Relaxed point defects in Cu2CdGeTe4 (I-42m)

Each is one defect in a periodic cell, named by the atoms that it adds and removes. Nearby atoms may have rearranged, and its site needn't be the most stable one. Unless it was free, the lattice is the bulk crystal's, which may come from another functional.

One interstitial Si atom (Cd6Cu12Ge6SiTe24), loosely relaxed in r2SCAN+rVV10:
49
Lattice="3.0755 -9.2264 -5.957 3.0755 9.2264 -5.957 9.2264 -3.0755 5.957" pbc="T T T"
Cu 6.047 -3.106 -8.926
Cu 9.225 -0.117 -8.826
Te 7.552 -4.73 -7.66
Te 4.675 -1.451 -7.584
Te 7.649 1.5 -7.587
Te 4.853 4.877 -7.425
Te 10.754 -1.533 -7.238
Cd 3.141 3.169 -6.051
Ge 6.086 -6.185 -5.969
Cd 3.079 -3.094 -5.96
Ge 6.161 0.024 -5.984
Cd 8.989 -3.307 -5.78
Te 7.664 -7.772 -4.391
Te 4.709 1.49 -4.38
Te 4.671 -4.669 -4.336
Te 10.862 -4.744 -4.271
Te 7.638 -1.359 -4.308
Te 10.946 1.533 -4.253
Te 7.666 4.572 -4.303
Te 4.52 7.672 -4.256
Te 13.789 -1.391 -4.216
Cu 6.237 -3.109 -3.093
Cu 3.082 0.02 -3.086
Cu 9.232 -6.285 -3.009
Cu 12.317 -3.076 -2.982
Cu 9.339 0.024 -2.999
Cu 6.133 3.057 -2.974
Cu 3.073 -6.038 -2.877
Cu 9.099 6.159 -2.87
Te 4.582 -1.626 -1.85
Te 1.593 1.606 -1.753
Te 7.825 -4.567 -1.738
Te 10.723 -1.614 -1.65
Te 7.885 1.695 -1.734
Te 10.722 -7.815 -1.64
Te 10.728 4.601 -1.609
Cd 6.225 0.031 -0.321
Cd 12.291 -12.153 0.009
Cd 6.279 -6.157 -0.021
Ge 9.262 -3.12 -0.026
Ge 9.254 3.127 -0.005
Ge 9.316 -9.146 0.105
Ge 3.348 -2.752 0.231
Te 7.646 -1.637 1.547
Te 10.718 -4.565 1.602
Te 10.635 1.591 1.595
Si 4.802 -1.356 1.892
Cu 9.156 -0.052 2.888
Cu 9.335 -6.105 3.093

One interstitial Si atom (Cd6Cu12Ge6SiTe24, charge -2), loosely relaxed in r2SCAN+rVV10:
49
Lattice="3.0755 -9.2264 -5.957 3.0755 9.2264 -5.957 9.2264 -3.0755 5.957" pbc="T T T"
Cu 6.176 -3.008 -8.788
Te 4.616 -1.362 -7.703
Te 4.842 4.776 -7.746
Te 11.012 -1.27 -7.584
Te 7.637 1.432 -7.556
Te 7.679 -4.61 -7.484
Cd 9.286 -2.766 -6.052
Ge 6.233 -6.227 -5.995
Ge 6.114 -0.04 -5.995
Cd 15.221 -3.111 -5.758
Cd 9.214 3.011 -5.807
Te 4.54 1.392 -4.523
Te 4.712 -4.78 -4.423
Te 10.693 -4.434 -4.38
Te 7.653 -7.655 -4.338
Te 7.499 -1.482 -4.325
Te 13.653 -1.345 -4.311
Te 7.505 4.722 -4.342
Te 4.72 7.597 -4.262
Te 10.702 1.376 -4.122
Te 2.145 4.23 -4.12
Cu 5.81 3.184 -3.257
Cu 9.241 -6.098 -3.121
Cu 3.163 -0.22 -3.064
Cu 6.185 -9.217 -2.966
Cu 3.14 -6.236 -3.031
Cu 6.162 -3.229 -2.98
Cu 12.166 -2.911 -2.963
Cu 12.233 3.055 -2.964
Cu 8.881 0.112 -2.891
Cu 9.089 6.012 -2.818
Te 11.044 -7.768 -2.309
Te 7.423 1.874 -1.839
Te 10.418 -1.56 -1.677
Te 7.764 -4.713 -1.619
Te 4.721 -1.622 -1.602
Te 1.749 1.265 -1.474
Te 10.656 4.477 -1.534
Cd 12.406 -0.053 -0.428
Cd 12.35 -6.323 -0.271
Ge 9.383 -8.777 -0.025
Ge 9.25 -3.248 -0.007
Ge 3.103 -2.984 -0.04
Ge 8.922 3.16 -0.017
Cd 6.467 0.019 0.071
Si 8.927 1.079 1.164
Te 10.748 -4.758 1.534
Te 7.789 -2.003 1.742
Cu 9.577 -0.512 2.879

One interstitial Si atom (Cd6Cu12Ge6SiTe24, charge -1, atomic moments summing to 0.7 μB), loosely relaxed in r2SCAN+rVV10:
49
Lattice="3.0755 -9.2264 -5.957 3.0755 9.2264 -5.957 9.2264 -3.0755 5.957" pbc="T T T"
Cu 6.027 -3.12 -8.94
Cu 9.158 -0.117 -8.932
Te 7.547 -4.721 -7.665
Te 4.677 -1.472 -7.566
Te 7.696 1.486 -7.574
Te 10.707 -1.561 -7.362
Te 4.852 4.877 -7.433
Cd 3.144 3.169 -6.058
Ge 6.105 -6.183 -5.957
Ge 6.178 0.016 -5.986
Cd 3.083 -3.091 -5.918
Cd 9.029 -3.289 -5.83
Ge 12.366 0.037 -5.815
Te 7.682 -7.776 -4.38
Te 4.709 1.485 -4.389
Te 7.652 4.5 -4.36
Te 4.703 -4.658 -4.315
Te 10.864 -4.739 -4.271
Te 7.671 -1.36 -4.312
Te 4.426 7.677 -4.327
Te 13.847 -1.368 -4.151
Te 10.977 1.567 -4.199
Cu 6.26 -3.09 -3.079
Cu 3.077 0.039 -3.078
Cu 9.256 -6.289 -2.984
Cu 12.351 -3.085 -2.99
Cu 9.344 0.045 -2.987
Cu 6.117 3.044 -2.965
Cu 9.074 6.107 -2.958
Cu 3.141 -6.026 -2.82
Te 4.581 -1.61 -1.86
Te 1.594 1.631 -1.751
Te 7.85 -4.551 -1.727
Te 10.746 -1.613 -1.672
Te 7.861 1.685 -1.71
Te 10.735 -7.8 -1.583
Te 10.694 4.633 -1.608
Cd 6.221 0.003 -0.298
Cd 12.244 -12.1 -0.015
Cd 6.335 -6.183 -0.018
Ge 9.281 -3.089 -0.018
Ge 9.251 3.126 -0.005
Ge 3.319 -2.766 0.217
Te 10.712 -4.549 1.624
Te 7.644 -1.644 1.556
Te 10.621 1.568 1.588
Si 4.72 -1.408 1.883
Cu 9.125 -0.04 2.908
Cu 9.332 -6.057 3.153

One interstitial Si atom (Cd6Cu12Ge6SiTe24, charge +1, atomic moments summing to 0.6 μB), relaxed in r2SCAN+rVV10:
49
Lattice="3.0755 -9.2264 -5.957 3.0755 9.2264 -5.957 9.2264 -3.0755 5.957" pbc="T T T"
Cu 6.178 -2.904 -8.894
Cu 9.134 -0.018 -8.854
Si 7.723 -1.553 -7.653
Te 7.589 -4.728 -7.579
Te 4.506 -1.419 -7.604
Te 7.604 1.643 -7.591
Te 4.689 4.698 -7.614
Te 10.865 -1.479 -7.547
Ge 6.239 -0.086 -6.011
Ge 6.11 -6.204 -5.936
Cd 3.14 3.056 -5.905
Cd 9.244 -3.151 -5.83
Te 4.678 7.691 -4.545
Te 7.574 -7.643 -4.264
Te 10.844 -4.771 -4.269
Te 4.739 -4.664 -4.323
Te 13.72 -1.426 -4.303
Te 4.787 1.416 -4.327
Te 10.876 1.469 -4.27
Te 7.613 4.731 -4.29
Te 7.645 -1.461 -4.176
Cu 3.055 -6.08 -3.069
Cu 12.203 -3.022 -3.023
Cu 3.116 0.015 -3
Cu 6.174 3.083 -2.98
Cu 9.197 -6.209 -2.934
Cu 6.184 -3.097 -2.911
Cu 9.252 0.034 -2.923
Te 4.556 -1.607 -1.654
Te 1.627 1.621 -1.698
Te 10.634 4.539 -1.682
Te 10.717 -7.773 -1.638
Te 7.812 -4.534 -1.612
Te 10.697 -1.585 -1.59
Te 7.769 1.635 -1.617
Cd 12.148 -12.15 -0.146
Ge 3.146 -3.128 -0.068
Ge 9.237 -9.17 0.006
Cd 12.257 -6.18 0.049
Ge 9.242 -3.056 0.022
Cd 6.149 0.01 0.023
Ge 9.24 3.085 0.007
Cd 6.221 -6.107 0.069
Te 7.828 -1.558 1.65
Te 10.766 1.696 1.639
Te 10.687 -4.5 1.665
Cu 6.172 -3.007 2.925
Cu 9.245 -6.114 3.006
Cu 9.301 0.076 2.96

One interstitial Si atom (Cd16Cu32Ge16SiTe64, charge +2), relaxed in r2SCAN+rVV10:
129
Lattice="0 -12.3019 -11.914 -12.3019 0 -11.914 12.3019 0 -11.914" pbc="T T T"
Te 1.414 -10.788 -31.417
Cd -3.086 -9.222 -29.758
Ge -0.027 -12.278 -29.728
Te 1.449 -7.611 -28.164
Te 4.706 -10.854 -28.137
Te -1.466 -10.823 -28.091
Cu -3.083 -12.3 -26.798
Cu 3.089 -12.297 -26.794
Cu 0.014 -9.205 -26.79
Cu -3.072 -6.149 -26.805
Te -4.537 -10.676 -25.465
Te 1.627 -10.677 -25.468
Te 7.77 -10.685 -25.477
Te -1.619 -7.762 -25.46
Te 4.535 -7.773 -25.48
Te 1.628 -4.561 -25.51
Cd 6.137 -12.283 -23.819
Ge -3.073 -9.228 -23.833
Ge 3.087 -9.224 -23.84
Cd -6.154 -6.152 -23.806
Cd 0.01 -6.148 -23.811
Te 1.569 -1.557 -22.485
Te -7.787 -10.7 -22.18
Te -1.623 -10.675 -22.189
Te 4.518 -10.668 -22.181
Te 10.629 -10.628 -22.194
Te -4.515 -7.778 -22.187
Te 1.627 -7.789 -22.191
Te 7.761 -7.76 -22.176
Te -1.599 -4.494 -22.17
Te 4.541 -4.54 -22.175
Cu 3.071 -12.3 -20.856
Cu 9.184 -12.273 -20.891
Cu -6.145 -9.235 -20.857
Cu 0.001 -9.234 -20.851
Cu 6.146 -9.224 -20.851
Cu 3.102 -6.182 -20.88
Cu -3.06 -6.141 -20.854
Cu 0.049 -2.976 -20.861
Cu 3.014 -0.046 -20.872
Si 1.621 -1.594 -19.698
Te 1.455 -10.851 -19.517
Te -4.68 -10.846 -19.532
Te 7.602 -10.835 -19.502
Te -7.594 -7.599 -19.544
Te -1.459 -7.615 -19.529
Te 4.699 -7.615 -19.499
Te 10.837 -7.608 -19.5
Te -4.705 -4.704 -19.54
Te 1.476 -4.735 -19.509
Te 7.618 -4.704 -19.501
Te 4.744 -1.483 -19.503
Te -1.527 -1.409 -19.496
Ge -6.119 -12.264 -17.868
Cd -3.082 -9.22 -17.865
Cd 3.064 -9.239 -17.856
Ge -6.144 -6.158 -17.893
Ge -0.04 -6.174 -17.869
Ge 6.167 -6.166 -17.874
Cd -9.158 -9.188 -17.848
Cd -3.119 -3.138 -17.841
Cd 3.15 -3.163 -17.747
Te -7.592 -4.707 -16.256
Te -1.45 -10.85 -16.245
Te 4.715 -10.856 -16.236
Te -4.702 -7.598 -16.236
Te 1.442 -7.591 -16.234
Te 7.601 -7.6 -16.209
Te 4.76 -4.752 -16.157
Te -1.448 -4.699 -16.221
Te 10.859 -4.722 -16.237
Te 1.458 -1.452 -16.192
Te -4.69 -1.434 -16.247
Te 7.6 -1.447 -16.235
Cu -3.078 -12.292 -14.908
Cu -6.145 -9.224 -14.896
Cu -0.005 -9.225 -14.906
Cu 6.148 -9.226 -14.895
Cu -9.206 -6.176 -14.931
Cu -3.076 -6.155 -14.896
Cu 3.067 -6.176 -14.873
Cu -12.278 -3.098 -14.93
Cu -6.12 -3.091 -14.938
Cu 0.001 -3.078 -14.886
Cu 6.185 -3.06 -14.86
Cu -9.204 -0.023 -14.923
Te 1.657 -10.671 -13.613
Te -1.621 -7.776 -13.566
Te -4.528 -4.536 -13.569
Te 1.623 -4.536 -13.559
Te 10.672 -1.657 -13.614
Te -7.735 -1.629 -13.597
Te -1.623 -1.622 -13.555
Te 4.535 -1.625 -13.553
Te 4.532 -7.79 -13.535
Te 7.793 -4.533 -13.532
Cd -0.193 -12.109 -12.098
Ge -9.134 -3.166 -12.009
Ge -3.118 -9.188 -11.937
Ge 3.064 -9.238 -11.913
Cd -6.138 -6.162 -11.929
Cd -0.013 -6.146 -11.914
Ge -3.07 -3.091 -11.929
Ge 3.063 -3.068 -11.922
Ge 9.236 -3.056 -11.912
Cd -6.137 -0.016 -11.906
Cd 0.003 -0.004 -11.904
Te 1.629 -7.77 -10.278
Te -1.625 -4.524 -10.271
Te 4.516 -4.514 -10.281
Te -4.503 -1.631 -10.278
Te 1.624 -1.626 -10.27
Te 7.766 -1.625 -10.276
Cu -0.026 -9.184 -8.977
Cu -6.114 -3.105 -8.969
Cu -3.069 -6.151 -8.94
Cu 3.076 -6.143 -8.944
Cu 0.001 -3.076 -8.938
Cu 6.142 -3.073 -8.942
Cu -3.059 -0.004 -8.941
Te 1.454 -4.7 -7.613
Te -1.451 -1.462 -7.602
Te 4.694 -1.451 -7.616
Ge 0.009 -6.151 -5.977
Cd 3.077 -3.077 -5.966
Ge -0.004 0.001 -5.975
Ge 6.143 -0.005 -5.977
Cd -3.06 -3.074 -5.943
Te 1.451 -1.449 -4.337
